Relaxed structures: Fm-3m Al(100) on P-62m TaN(11-20)

10 cells of Al(100) on 3 of TaN(11-20), with [021] along [0001]; the film is strained by +1.1% and −2.0% in the plane and +0.7% along its normal. The learned potential PET-MAD placed the film on the substrate, for up to three pairs of terminations. DFT then relaxed up to 6 Å on each side of the interface, with the rest of the substrate held and the rest of the film rigid, and the same atoms of each slab alone.

The strained slab of Fm-3m Al(100) alone (Al60), relaxed in r2SCAN+rVV10:
60
Lattice="8.7149 0 0 0 8.9941 0 0 0 24" pbc="T T F"
Al 6.978 0.883 7.009
Al 0.877 1.782 7.009
Al 3.492 2.682 7.009
Al 6.106 3.581 7.009
Al 0.006 4.481 7.01
Al 2.62 5.38 7.009
Al 5.235 6.279 7.009
Al 7.849 7.179 7.009
Al 1.749 8.078 7.009
Al 4.363 8.977 7.009
Al 2.621 0.883 9.013
Al 5.235 1.782 9.013
Al 7.85 2.682 9.013
Al 1.749 3.581 9.013
Al 4.364 4.481 9.013
Al 6.978 5.38 9.013
Al 0.878 6.279 9.013
Al 3.492 7.179 9.013
Al 6.107 8.078 9.013
Al 0.006 8.978 9.013
Al 6.978 0.883 11.028
Al 0.878 1.783 11.028
Al 3.492 2.682 11.028
Al 6.107 3.582 11.028
Al 0.006 4.481 11.028
Al 2.621 5.38 11.028
Al 5.235 6.28 11.028
Al 7.85 7.179 11.028
Al 1.749 8.079 11.028
Al 4.364 8.978 11.028
Al 2.621 0.883 13.012
Al 5.236 1.783 13.012
Al 7.85 2.682 13.012
Al 1.75 3.582 13.012
Al 4.364 4.481 13.012
Al 6.978 5.38 13.012
Al 0.878 6.28 13.012
Al 3.493 7.179 13.012
Al 6.107 8.079 13.012
Al 0.007 8.978 13.012
Al 6.975 0.883 15.034
Al 0.874 1.782 15.034
Al 3.489 2.681 15.034
Al 6.103 3.581 15.034
Al 0.003 4.48 15.034
Al 2.618 5.38 15.034
Al 5.232 6.279 15.034
Al 7.846 7.178 15.034
Al 1.746 8.078 15.034
Al 4.36 8.977 15.034
Al 2.618 0.882 17.071
Al 5.233 1.781 17.071
Al 7.847 2.68 17.071
Al 1.747 3.58 17.071
Al 4.361 4.479 17.071
Al 6.976 5.379 17.071
Al 0.875 6.278 17.071
Al 3.49 7.178 17.071
Al 6.104 8.077 17.071
Al 0.004 8.976 17.071
